Relaxed point defects in Sc11Ta3O24 (P1)

Each is one defect in a periodic cell, named by the atoms that it adds and removes. Nearby atoms may have rearranged, and its site needn't be the most stable one. Unless it was free, the lattice is the bulk crystal's, which may come from another functional.

O in place of one Sc atom (O73Sc32Ta9, charge -3), loosely relaxed in r2SCAN:
114
Lattice="-5.4478 1.8824 7.2974 -7.8868 5.6348 -7.3129 -10.2597 -7.5131 0.0063" pbc="T T T"
Sc -10.823 3.163 -6.893
O -16.734 -0.458 -6.485
Sc -12.852 0.626 -6.009
O -9.035 3.872 -6.017
Sc -15.239 -1.692 -5.715
O -11.099 1.699 -5.434
Ta -7.417 3.025 -5.276
O -11.528 4.286 -5.271
Sc -17.726 0.143 -4.735
Sc -9.916 0.173 -4.675
O -8.314 1.451 -4.683
O -13.677 -0.67 -4.59
O -13.588 2.093 -4.588
Sc -9.714 5.266 -4.469
O -16.168 1.522 -4.311
O -16.176 -1.081 -3.947
O -7.628 4.256 -3.863
Sc -11.745 2.843 -3.773
Sc -6.943 0.537 -3.314
O -10.982 -1.095 -3.195
O -18.857 -0.898 -3.242
Sc -14.788 0.312 -3.177
O -12.832 -3.259 -2.8
O -10.529 1.433 -2.828
O -10.524 4.356 -2.806
O -18.323 1.652 -2.638
Sc -16.946 -2.171 -2.364
O -15.256 -3.688 -2.266
Sc -9.006 -2.135 -2.349
O -7.541 2.297 -2.314
O -12.879 3.78 -2.272
O -13.072 0.904 -2.152
O -5.172 0.98 -2.209
Sc -16.703 2.931 -2.16
Sc -11.222 -4.583 -2.106
Ta -11.327 0.18 -1.657
O -12.56 6.311 -1.657
O -14.956 -1.234 -1.561
Ta -19.191 0.207 -1.621
Ta -3.497 0.174 -1.644
O -7.914 1.099 -1.56
O -15.576 1.397 -1.559
O -7.137 -1.316 -1.471
Ta -13.807 -2.751 -1.152
Ta -11.36 4.8 -1.142
O -17.542 -0.601 -0.951
O -15.239 3.968 -0.993
O -9.733 -3.556 -0.935
O -9.767 -0.81 -0.865
Sc -6.056 2.54 -0.891
O -12.355 -1.424 -0.777
O -4.478 -1.419 -0.78
O -20.148 -1.33 -0.824
Sc -13.772 2.449 -0.832
O -17.399 -3.289 -0.736
O -12.319 -3.944 -0.396
O -17.815 3.551 -0.437
O -10.006 3.766 -0.222
Sc -15.752 -0.018 0.047
O -11.591 1.18 0.029
Sc -13.373 7.448 -0.012
Sc -7.898 -0.12 0.109
O -3.682 1.12 0.071
O -19.529 1.214 0.055
O -12.555 3.864 0.206
O -14.842 -3.674 0.284
O -6.991 -3.664 0.32
Sc -10.806 -2.447 0.417
Sc -18.722 -2.498 0.454
O -14.334 1.393 0.789
O -6.456 1.413 0.773
O -11.851 6.25 0.903
O -14.309 -1.19 1.156
O -6.412 -1.19 1.206
Sc -12.794 -5.059 1.296
Sc -10.407 2.486 1.264
O -11.34 -6.544 1.423
O -8.99 -1.796 1.403
O -16.853 1.008 1.429
O -8.974 0.975 1.406
O -16.886 -1.746 1.46
Sc -12.815 0.241 1.606
Sc -4.885 0.213 1.583
O -11.034 -3.955 1.933
O -8.647 3.538 1.989
Ta -15.251 -2.634 2.071
Ta -7.346 -2.638 2.114
O -19.451 -1.36 2.102
O -11.563 -1.351 2.057
Sc -7.438 1.997 2.547
O -13.574 -3.551 2.644
O -11.267 1.219 2.707
O -3.361 1.197 2.728
O -11.212 3.963 2.659
Sc -17.694 -0.29 2.796
Sc -9.833 -0.278 2.787
O -16.142 -4.148 2.951
O -5.912 0.764 3.325
O -13.78 0.816 3.372
Sc -11.824 -2.852 3.506
Sc -9.438 4.657 3.538
O -7.672 -1.61 3.723
O -15.455 -1.701 3.755
O -8.631 0.957 4.024
Sc -14.738 -5.318 4.1
O -10.417 -1.344 4.476
O -8.026 3.499 4.723
Sc -6.508 -0.313 4.94
O -12.998 -4.607 5.06
O -12.815 -1.853 5.058
O -15.525 -4.242 5.757
Ta -11.385 -0.887 6.13
O -7.283 1.127 6.305
Sc -13.737 -3.204 6.476

O in place of one Sc atom (O73Sc32Ta9, charge -5), loosely relaxed in r2SCAN:
114
Lattice="-5.4478 1.8824 7.2974 -7.8868 5.6348 -7.3129 -10.2597 -7.5131 0.0063" pbc="T T T"
Sc -8.016 5.539 -7.173
Sc -10.843 3.195 -6.846
O -16.671 -0.479 -6.545
Sc -12.836 0.535 -6.078
O -8.99 3.621 -6.097
Sc -15.129 -1.77 -5.827
O -11.075 1.635 -5.394
Ta -7.402 3.002 -5.314
O -11.8 4.164 -5.349
Sc -17.704 0.033 -4.804
O -13.649 2.021 -4.656
O -13.595 -0.707 -4.628
O -16.19 1.486 -4.395
O -8.295 1.494 -4.314
O -16.055 -1.132 -4.023
Sc -11.808 2.815 -3.861
O -7.505 3.874 -3.563
Sc -14.752 0.333 -3.295
Sc -6.878 0.358 -3.283
O -10.96 -1.02 -3.243
O -18.498 -0.948 -3.179
O -10.39 4.037 -2.94
O -12.776 -3.217 -2.735
O -10.385 1.485 -2.686
O -20.917 -1.083 -2.474
O -18.327 1.589 -2.513
Sc -16.897 -2.107 -2.444
Sc -9.005 -2.143 -2.381
O -12.996 0.962 -2.261
O -5.139 1.025 -2.311
Sc -8.779 2.915 -2.265
O -12.821 3.807 -2.3
O -15.165 -3.73 -2.219
Sc -11.217 -4.599 -2.1
Sc -16.756 2.886 -2.12
O -7.07 -1.169 -1.651
Ta -19.373 -0.003 -1.734
Ta -11.317 0.155 -1.66
Ta -3.489 0.166 -1.665
O -14.934 -1.221 -1.638
O -15.528 1.367 -1.606
O -7.644 1.384 -1.577
Ta -11.208 4.85 -1.422
O -12.782 6.151 -1.4
Ta -13.81 -2.716 -1.11
O -9.765 -3.538 -0.956
O -15.242 3.905 -0.977
O -7.298 3.97 -0.979
O -17.635 -0.782 -0.861
O -9.67 -0.728 -0.949
Sc -13.702 2.469 -0.858
Sc -5.885 2.453 -0.859
O -12.295 -1.394 -0.757
O -4.501 -1.368 -0.843
O -9.86 3.617 -0.53
O -12.336 -3.922 -0.368
O -17.828 3.628 -0.403
O -20.161 -1.359 -0.303
Sc -15.8 -0.056 -0.031
Sc -7.877 0.005 -0.022
O -19.488 1.17 -0.03
O -11.616 1.178 -0.008
O -3.782 1.205 -0.049
O -14.915 -3.656 0.275
O -7.047 -3.663 0.263
O -12.313 3.857 0.265
Sc -18.58 -2.464 0.462
Sc -10.829 -2.529 0.508
O -6.453 1.422 0.8
O -14.287 1.469 0.783
O -14.329 -1.204 0.983
O -6.488 -1.249 0.998
Sc -10.464 2.569 1.178
Sc -12.771 -5.082 1.299
O -11.993 6.434 1.3
O -11.361 -6.46 1.377
O -16.848 -1.769 1.418
O -9.05 -1.834 1.411
O -16.801 0.969 1.392
O -8.986 0.974 1.353
Sc -12.81 0.171 1.522
Sc -4.89 0.234 1.588
O -8.652 3.521 1.911
O -10.999 -3.957 2.006
Ta -15.206 -2.692 2.096
Ta -7.387 -2.638 2.08
O -11.551 -1.344 2.058
O -19.351 -1.405 2.193
O -13.477 -3.319 2.534
O -3.717 1.528 2.505
O -11.265 1.212 2.625
Sc -15.301 2.025 2.566
Sc -7.436 2 2.561
O -11.166 3.902 2.636
Sc -9.839 -0.292 2.747
Sc -17.625 -0.35 2.81
O -16.136 -4.134 2.92
O -13.771 0.742 3.295
O -5.963 0.693 3.389
Sc -9.434 4.614 3.532
Sc -11.799 -2.902 3.638
O -7.678 -1.656 3.712
O -15.524 -1.649 3.726
O -8.643 0.94 3.998
Sc -14.663 -5.559 4.296
O -10.427 -1.344 4.505
O -7.984 3.464 4.657
O -12.935 -4.324 4.929
Sc -6.572 -0.339 5.007
O -12.849 -1.707 5.051
O -15.524 -4.286 5.755
Ta -11.416 -0.813 6.171
O -7.383 1.111 6.381
Sc -13.743 -3.178 6.451

O in place of one Sc atom (O73Sc32Ta9, charge +2, atomic moments summing to 0.9 μB), loosely relaxed in r2SCAN:
114
Lattice="-5.4478 1.8824 7.2974 -7.8868 5.6348 -7.3129 -10.2597 -7.5131 0.0063" pbc="T T T"
Sc -10.83 3.137 -6.839
O -16.727 -0.491 -6.556
Sc -12.824 0.577 -6.024
O -9.078 3.83 -5.911
Sc -15.202 -1.708 -5.803
O -11.088 1.641 -5.395
Ta -7.474 2.983 -5.192
O -11.553 4.233 -5.175
Sc -17.74 0.11 -4.794
O -13.669 -0.705 -4.614
O -13.61 2.063 -4.599
Sc -9.784 5.307 -4.497
O -8.282 1.42 -4.441
O -16.176 1.457 -4.433
O -16.183 -1.128 -4.029
Sc -11.799 2.717 -3.73
O -7.658 4.153 -3.725
O -18.873 -0.908 -3.276
Sc -14.756 0.337 -3.25
Sc -6.87 0.307 -3.346
O -10.975 -1.032 -3.227
O -10.427 1.503 -2.774
O -12.889 -3.177 -2.735
O -10.631 4.452 -2.694
O -18.27 1.646 -2.595
Sc -16.832 -2.165 -2.476
Sc -9.02 -2.133 -2.412
O -12.988 1.029 -2.267
O -5.128 0.971 -2.293
O -15.295 -3.698 -2.172
O -12.783 3.891 -2.236
Sc -11.289 -4.509 -2.062
Sc -16.733 3.004 -2.096
O -14.935 -1.184 -1.685
Ta -3.418 0.133 -1.674
Ta -11.269 0.214 -1.673
O -12.596 6.386 -1.683
O -7.069 -1.088 -1.625
Ta -19.186 0.199 -1.646
O -15.562 1.416 -1.603
O -7.645 1.641 -1.619
O -8.256 2.824 -1.591
Ta -13.812 -2.634 -1.059
Ta -5.968 -2.648 -1.059
O -9.771 -3.494 -0.966
O -17.567 -0.856 -0.981
O -9.651 -0.687 -0.974
O -15.224 4.002 -1.004
Sc -13.781 2.449 -0.852
O -7.412 3.715 -0.909
Ta -11.497 4.917 -0.906
O -4.411 -1.355 -0.753
Sc -5.554 2.295 -0.751
O -20.199 -1.258 -0.724
O -12.289 -1.347 -0.738
O -17.841 3.648 -0.378
O -12.347 -3.875 -0.344
O -10.057 3.839 -0.193
Sc -15.77 -0.02 -0.047
O -19.416 1.181 0.036
O -11.597 1.207 0.005
O -3.811 1.215 0.007
Sc -7.939 -0.21 0.13
O -14.869 -3.692 0.302
O -7.056 -3.701 0.288
O -12.644 3.832 0.295
Sc -10.814 -2.491 0.484
Sc -18.778 -2.427 0.507
O -6.485 1.277 0.712
O -14.323 1.372 0.751
O -14.308 -1.309 0.921
O -11.903 6.171 0.871
O -6.361 -1.384 0.955
Sc -12.82 -5.027 1.313
Sc -10.411 2.489 1.269
O -11.376 -6.544 1.388
O -16.92 -1.842 1.372
O -8.973 -1.755 1.365
O -16.829 0.942 1.394
O -8.982 0.97 1.382
Sc -12.788 0.147 1.485
Sc -4.901 0.12 1.56
O -11.063 -3.963 1.978
O -8.663 3.544 1.978
Ta -15.265 -2.655 2.077
Ta -7.368 -2.703 2.095
O -19.462 -1.382 2.112
O -11.542 -1.379 2.094
Sc -7.443 1.98 2.475
Sc -15.327 1.994 2.571
O -13.597 -3.517 2.691
O -11.256 1.175 2.656
O -3.385 1.179 2.677
O -11.232 3.955 2.674
O -16.129 -4.204 2.816
Sc -17.668 -0.327 2.816
Sc -9.812 -0.322 2.808
O -13.76 0.717 3.268
O -5.917 0.726 3.258
Sc -11.826 -2.842 3.596
Sc -9.466 4.642 3.578
O -15.589 -1.644 3.689
O -7.68 -1.638 3.684
O -8.558 0.933 4.024
Sc -14.735 -5.302 4.056
O -10.436 -1.278 4.555
O -8.016 3.527 4.723
Sc -6.554 -0.258 4.896
O -12.955 -4.587 5.032
O -12.837 -1.731 5.087
O -15.525 -4.178 5.684
O -7.259 1.174 6.339
Sc -13.774 -3.142 6.422
Sc -5.468 1.904 7.242

O in place of one Sc atom (O73Sc32Ta9, charge -2, atomic moments summing to 0.9 μB), loosely relaxed in r2SCAN:
114
Lattice="-5.4478 1.8824 7.2974 -7.8868 5.6348 -7.3129 -10.2597 -7.5131 0.0063" pbc="T T T"
Sc -10.825 3.174 -6.867
O -16.72 -0.474 -6.517
Sc -12.819 0.615 -6.003
O -9.05 3.828 -5.942
Sc -15.213 -1.702 -5.743
O -11.079 1.692 -5.431
Ta -7.408 2.994 -5.259
O -11.545 4.282 -5.253
Sc -17.711 0.117 -4.748
Sc -9.884 0.175 -4.688
O -13.653 -0.679 -4.592
O -13.592 2.113 -4.611
O -8.254 1.445 -4.486
O -16.145 1.482 -4.393
Sc -9.726 5.258 -4.44
O -16.159 -1.112 -3.972
Sc -11.766 2.846 -3.759
O -7.59 4.162 -3.798
Sc -6.857 0.39 -3.361
O -10.949 -1.089 -3.216
O -18.82 -0.924 -3.24
Sc -14.777 0.31 -3.198
O -10.534 1.425 -2.869
O -12.811 -3.231 -2.803
O -10.545 4.357 -2.772
O -18.289 1.647 -2.637
Sc -16.929 -2.192 -2.385
Sc -9.012 -2.13 -2.392
O -15.214 -3.696 -2.271
O -12.915 3.811 -2.28
O -13.057 0.931 -2.169
O -5.191 0.995 -2.2
Sc -11.231 -4.567 -2.102
Sc -16.742 2.975 -2.113
Ta -11.315 0.181 -1.67
O -12.591 6.342 -1.665
O -14.933 -1.221 -1.587
O -7.067 -1.175 -1.616
Ta -19.177 0.202 -1.622
Ta -3.479 0.187 -1.636
O -15.589 1.408 -1.58
O -7.698 1.379 -1.57
O -8.881 2.058 -1.331
Ta -13.782 -2.724 -1.161
Ta -11.421 4.829 -1.128
O -9.752 -3.53 -0.96
O -15.272 3.997 -1.01
O -20.187 -1.283 -0.852
O -17.554 -0.682 -0.933
O -9.68 -0.739 -0.943
Sc -13.806 2.47 -0.863
O -7.189 4.065 -0.855
O -12.307 -1.408 -0.776
O -4.452 -1.373 -0.768
Sc -5.887 2.55 -0.827
O -12.324 -3.935 -0.387
O -17.845 3.609 -0.4
O -10.082 3.879 -0.131
Sc -7.889 -0.091 0.048
Sc -15.736 -0.015 0.021
O -19.477 1.213 0.048
O -11.546 1.168 0.021
Sc -13.353 7.471 -0.015
O -3.707 1.177 0.055
O -12.633 3.872 0.208
O -14.843 -3.656 0.268
O -7.046 -3.657 0.288
Sc -18.682 -2.486 0.391
Sc -10.806 -2.487 0.456
O -14.306 1.408 0.778
O -6.435 1.398 0.756
O -11.862 6.232 0.911
O -6.405 -1.257 1.048
O -14.286 -1.208 1.099
Sc -10.325 2.445 1.237
Sc -12.774 -5.069 1.309
O -11.333 -6.564 1.432
O -16.866 -1.775 1.414
O -8.999 -1.808 1.367
O -8.912 0.928 1.449
O -16.825 0.997 1.411
Sc -12.78 0.201 1.545
Sc -4.883 0.193 1.56
O -11.033 -3.97 1.952
O -8.601 3.529 1.95
Ta -7.361 -2.655 2.09
Ta -15.236 -2.633 2.063
O -19.417 -1.37 2.062
O -11.54 -1.374 2.08
Sc -7.413 1.992 2.548
O -13.565 -3.546 2.636
O -11.213 1.183 2.679
O -3.352 1.188 2.722
O -11.187 3.916 2.652
Sc -17.66 -0.301 2.777
Sc -9.768 -0.345 2.81
O -16.111 -4.165 2.916
O -5.9 0.738 3.297
O -13.746 0.778 3.315
Sc -9.419 4.66 3.49
Sc -11.835 -2.864 3.562
O -15.486 -1.686 3.725
O -7.739 -1.597 3.68
Sc -14.72 -5.311 4.084
O -8.578 0.944 4.06
O -10.437 -1.309 4.531
O -8.026 3.507 4.695
Sc -6.566 -0.274 4.923
O -12.958 -4.554 5.024
O -12.834 -1.78 5.068
O -15.515 -4.224 5.735
Ta -11.411 -0.806 6.184
O -7.284 1.163 6.348
Sc -13.749 -3.174 6.451

O in place of one Sc atom (O73Sc32Ta9, charge -4, atomic moments summing to 0.9 μB), loosely relaxed in r2SCAN:
114
Lattice="-5.4478 1.8824 7.2974 -7.8868 5.6348 -7.3129 -10.2597 -7.5131 0.0063" pbc="T T T"
Sc -8.009 5.545 -7.175
Sc -10.835 3.188 -6.852
O -16.666 -0.466 -6.537
Sc -12.83 0.54 -6.066
O -8.977 3.619 -6.114
O -6.545 4.556 -5.988
Sc -15.138 -1.758 -5.814
O -11.071 1.633 -5.396
O -11.788 4.16 -5.35
Ta -7.4 3.006 -5.304
Sc -17.714 0.049 -4.811
O -13.646 2.02 -4.654
O -13.613 -0.712 -4.621
O -16.196 1.5 -4.38
O -8.297 1.501 -4.302
O -16.095 -1.114 -4.002
Sc -11.812 2.81 -3.872
O -7.515 3.88 -3.563
Sc -14.759 0.339 -3.289
Sc -6.878 0.353 -3.275
O -18.572 -0.97 -3.186
O -10.966 -1.014 -3.241
O -10.394 4.05 -2.928
O -12.795 -3.22 -2.745
O -10.396 1.501 -2.678
O -20.886 -1.11 -2.517
O -18.324 1.579 -2.529
Sc -16.881 -2.138 -2.428
Sc -9.007 -2.141 -2.381
O -13.003 0.965 -2.255
O -5.133 1.026 -2.31
Sc -8.773 2.902 -2.267
O -12.825 3.81 -2.298
O -15.189 -3.718 -2.229
Sc -11.228 -4.592 -2.102
Sc -16.741 2.893 -2.128
Ta -19.337 0.044 -1.706
Ta -11.321 0.158 -1.658
Ta -3.483 0.165 -1.668
O -14.94 -1.222 -1.629
O -7.069 -1.179 -1.643
O -15.531 1.369 -1.598
O -7.64 1.381 -1.573
Ta -11.235 4.778 -1.385
O -12.7 6.196 -1.431
Ta -13.81 -2.717 -1.116
O -9.768 -3.529 -0.962
O -15.237 3.91 -0.987
O -7.307 3.969 -0.975
O -17.628 -0.776 -0.886
O -9.675 -0.724 -0.947
Sc -5.885 2.449 -0.855
Sc -13.715 2.456 -0.857
O -12.303 -1.391 -0.758
O -4.492 -1.375 -0.846
O -9.855 3.609 -0.515
O -12.336 -3.917 -0.373
O -17.825 3.616 -0.408
O -20.207 -1.334 -0.344
Sc -15.792 -0.049 -0.023
Sc -7.873 -0.002 -0.016
O -19.462 1.164 -0.012
O -11.62 1.18 -0.001
O -3.772 1.198 -0.046
O -12.311 3.866 0.244
O -14.91 -3.657 0.274
O -7.043 -3.662 0.263
Sc -18.6 -2.47 0.462
Sc -10.828 -2.517 0.499
O -6.445 1.423 0.803
O -14.289 1.466 0.788
O -14.328 -1.202 1.001
O -6.481 -1.24 1.017
Sc -10.451 2.543 1.195
Sc -12.767 -5.081 1.289
O -11.354 -6.457 1.377
O -16.86 -1.785 1.404
O -9.045 -1.832 1.405
O -16.804 0.962 1.4
O -8.98 0.973 1.359
Sc -12.806 0.172 1.53
Sc -4.883 0.222 1.579
O -8.647 3.526 1.911
O -11.006 -3.951 2
Ta -15.209 -2.683 2.091
Ta -7.384 -2.634 2.077
O -11.553 -1.35 2.063
O -19.364 -1.407 2.172
O -3.675 1.491 2.519
O -13.491 -3.342 2.555
O -11.258 1.204 2.637
Sc -15.3 2.023 2.571
Sc -7.435 2.002 2.559
O -11.168 3.899 2.624
Sc -17.628 -0.352 2.806
Sc -9.829 -0.297 2.752
O -16.115 -4.147 2.931
O -13.768 0.747 3.3
O -5.949 0.699 3.386
Sc -9.438 4.614 3.532
Sc -11.802 -2.891 3.621
O -15.541 -1.642 3.716
O -7.669 -1.645 3.709
O -8.63 0.934 4.001
Sc -14.709 -5.503 4.241
O -10.423 -1.356 4.502
O -7.986 3.465 4.648
O -12.951 -4.367 4.971
O -12.849 -1.722 5.047
Sc -6.563 -0.333 4.997
O -15.535 -4.27 5.758
Ta -11.41 -0.825 6.163
O -7.356 1.114 6.365
Sc -13.762 -3.164 6.452

O in place of one Ta atom (O73Sc33Ta8, charge +1), loosely relaxed in r2SCAN:
114
Lattice="-5.4478 1.8824 7.2974 -7.8868 5.6348 -7.3129 -10.2597 -7.5131 0.0063" pbc="T T T"
Sc -7.891 5.622 -7.272
Sc -10.81 3.099 -6.821
O -16.741 -0.421 -6.473
Sc -12.918 0.658 -6.012
O -9.025 3.798 -5.957
Sc -15.205 -1.639 -5.657
O -11.05 1.677 -5.383
Ta -7.381 3.005 -5.241
O -11.533 4.269 -5.221
Sc -17.792 0.152 -4.748
O -13.644 -0.747 -4.553
O -13.57 1.876 -4.508
Sc -9.76 5.278 -4.507
O -8.306 1.549 -4.268
O -16.176 -0.842 -3.922
Sc -11.907 2.728 -3.802
O -7.715 4.063 -3.633
Sc -14.623 0.54 -3.311
O -18.843 -0.975 -3.241
O -10.935 -0.985 -3.181
Sc -6.917 0.32 -3.215
O -12.847 -3.231 -2.805
O -10.427 4.25 -2.813
O -18.31 1.56 -2.647
O -10.453 1.574 -2.596
Sc -16.861 -2.077 -2.397
Sc -9.049 -2.133 -2.391
O -15.269 -3.706 -2.272
O -12.866 3.834 -2.272
O -5.155 0.983 -2.199
Sc -8.842 2.929 -2.192
Sc -11.227 -4.545 -2.119
O -13.005 0.968 -2.092
Sc -16.786 2.94 -2.115
O -7.177 -1.261 -1.631
O -14.95 -1.234 -1.569
Ta -19.209 0.153 -1.61
Ta -11.32 0.163 -1.576
Ta -3.419 0.291 -1.645
O -15.548 1.428 -1.595
O -12.55 6.289 -1.569
O -7.697 1.384 -1.534
Ta -13.833 -2.734 -1.174
Ta -11.377 4.744 -1.184
O -15.257 4.015 -1.082
O -9.773 -3.54 -0.975
O -7.362 3.976 -1.013
O -17.557 -0.733 -0.939
O -20.199 -1.431 -0.811
O -12.338 -1.415 -0.764
O -9.722 -0.814 -0.775
Sc -13.806 2.488 -0.845
Sc -5.922 2.464 -0.834
O -4.561 -1.366 -0.665
O -12.342 -3.93 -0.391
O -17.778 3.616 -0.415
O -9.943 3.557 -0.406
Sc -7.867 -0.006 -0.062
Sc -15.744 0.018 -0.01
O -19.457 1.075 0.082
O -11.551 1.146 0.101
O -3.737 1.168 0.076
O -6.931 -3.866 0.192
O -14.893 -3.669 0.268
O -12.492 3.885 0.261
Sc -18.673 -2.501 0.427
Sc -10.866 -2.525 0.403
O -5.658 -1.376 0.359
O -6.431 1.301 0.811
O -14.285 1.462 0.798
O -14.314 -1.189 1.13
O -11.908 6.366 1.18
Sc -12.82 -5.023 1.302
Sc -10.391 2.45 1.29
O -11.358 -6.535 1.435
O -8.745 -1.87 1.422
O -16.905 -1.846 1.374
O -8.941 0.917 1.425
O -16.81 0.983 1.419
Sc -12.786 0.189 1.575
Sc -4.818 0.235 1.668
O -11.081 -3.955 1.93
O -8.642 3.517 1.938
O -19.431 -1.381 2.045
O -11.469 -1.366 2.032
Ta -15.262 -2.628 2.054
O -7.847 -2.456 2.42
Sc -7.434 1.972 2.544
Sc -15.314 2.018 2.572
O -13.604 -3.561 2.676
O -11.24 1.202 2.737
O -3.349 1.195 2.749
O -11.191 3.948 2.652
Sc -17.636 -0.306 2.779
Sc -9.829 -0.281 2.85
O -16.142 -4.164 2.928
O -8.422 -3.637 3.065
O -5.9 0.748 3.347
O -13.771 0.782 3.312
Sc -11.82 -2.846 3.53
O -7.918 -1.453 3.51
Sc -9.431 4.7 3.477
O -15.582 -1.629 3.688
Sc -14.725 -5.251 4.099
O -8.609 0.906 4.147
O -10.471 -1.389 4.507
O -8.013 3.527 4.68
O -12.922 -1.822 4.99
Sc -6.496 -0.222 4.998
O -12.989 -4.629 5.094
O -15.556 -4.245 5.743
Ta -11.53 -0.968 6.171
O -7.307 1.17 6.381
Sc -13.766 -3.176 6.472

O in place of one Ta atom (O73Sc33Ta8, charge +3), loosely relaxed in r2SCAN:
114
Lattice="-5.4478 1.8824 7.2974 -7.8868 5.6348 -7.3129 -10.2597 -7.5131 0.0063" pbc="T T T"
Sc -10.849 3.16 -6.892
O -16.744 -0.481 -6.48
Sc -12.807 0.536 -6.03
O -9.064 3.785 -5.945
Sc -15.22 -1.692 -5.732
O -11.094 1.677 -5.36
O -11.601 4.267 -5.271
Ta -7.416 3.051 -5.236
Sc -17.764 0.108 -4.753
O -13.625 -0.713 -4.585
O -13.634 2.054 -4.596
Sc -9.828 5.321 -4.536
O -16.213 1.534 -4.419
O -8.388 1.6 -4.227
O -16.181 -1.081 -3.957
Sc -11.847 2.843 -3.819
O -7.672 4.06 -3.614
O -18.883 -0.967 -3.251
Sc -14.806 0.26 -3.259
Sc -6.884 0.401 -3.289
O -9.657 -0.72 -3.117
O -12.786 -3.18 -2.797
O -10.428 4.214 -2.839
O -18.269 1.589 -2.615
O -12.775 1.136 -2.367
O -10.589 1.608 -2.416
O -15.251 -3.675 -2.256
Sc -16.808 -2.158 -2.345
O -5.144 1.026 -2.304
O -12.883 3.867 -2.321
Sc -11.221 -4.657 -2.19
Sc -16.709 2.937 -2.203
Sc -8.869 -2.354 -2.144
Sc -8.764 2.975 -2.12
Ta -19.18 0.154 -1.658
O -11.506 0.8 -1.704
O -15.426 1.431 -1.65
O -14.901 -1.188 -1.608
O -7.041 -1.224 -1.604
Ta -3.485 0.168 -1.641
O -7.622 1.419 -1.582
O -12.536 6.289 -1.615
Ta -11.402 4.785 -1.2
Ta -13.733 -2.721 -1.143
O -15.247 3.995 -1.023
O -7.352 3.984 -0.982
O -9.777 -3.686 -0.936
O -17.528 -0.699 -0.942
Sc -13.774 2.563 -0.889
O -20.195 -1.403 -0.792
O -4.471 -1.398 -0.754
Sc -5.819 2.49 -0.831
O -12.358 -4.059 -0.452
O -12.431 -1.461 -0.468
O -17.793 3.556 -0.414
O -9.921 3.595 -0.427
O -11.705 1.312 -0.326
O -9.397 -1.236 -0.132
Sc -15.745 0.02 -0.045
Sc -7.735 0.131 -0.005
O -19.505 1.168 0.042
O -3.853 1.186 0.021
Sc -13.374 7.481 -0.018
O -12.465 3.888 0.242
O -14.848 -3.577 0.289
O -7.002 -3.627 0.284
Sc -10.971 -2.679 0.45
Sc -18.713 -2.522 0.444
O -14.191 1.446 0.725
O -6.437 1.526 0.838
O -6.496 -1.155 1.142
O -11.922 6.326 1.123
O -9.119 -1.835 1.209
O -14.468 -1.08 1.209
Sc -12.727 -0.063 1.167
Sc -10.412 2.516 1.234
Sc -12.88 -5.083 1.277
O -11.398 -6.573 1.387
O -16.963 -1.904 1.402
O -8.993 0.981 1.372
O -16.768 0.952 1.488
Sc -4.953 0.219 1.61
O -8.741 3.539 1.945
O -11.151 -4.045 1.98
Ta -7.294 -2.684 2.057
Ta -15.279 -2.603 2.121
O -19.457 -1.393 2.078
O -11.571 -1.448 2.105
Sc -15.202 2.102 2.351
O -11.451 1.154 2.452
Sc -7.488 2.055 2.604
O -13.657 -3.571 2.685
Sc -17.733 -0.449 2.712
Sc -9.902 -0.263 2.745
O -3.404 1.166 2.711
O -11.272 3.888 2.661
O -16.207 -4.053 3.074
O -5.942 0.824 3.345
O -13.851 0.767 3.429
Sc -11.856 -2.924 3.571
O -7.764 -1.6 3.611
Sc -9.503 4.61 3.565
O -15.579 -1.536 3.727
O -8.698 0.943 4.027
Sc -14.744 -5.271 4.083
O -10.422 -1.347 4.485
O -8.053 3.475 4.668
Sc -6.606 -0.263 4.885
O -12.948 -4.63 5.027
O -12.809 -1.873 5.097
O -15.495 -4.291 5.75
Ta -11.329 -0.858 6.136
O -7.306 1.149 6.325
Sc -13.71 -3.277 6.492
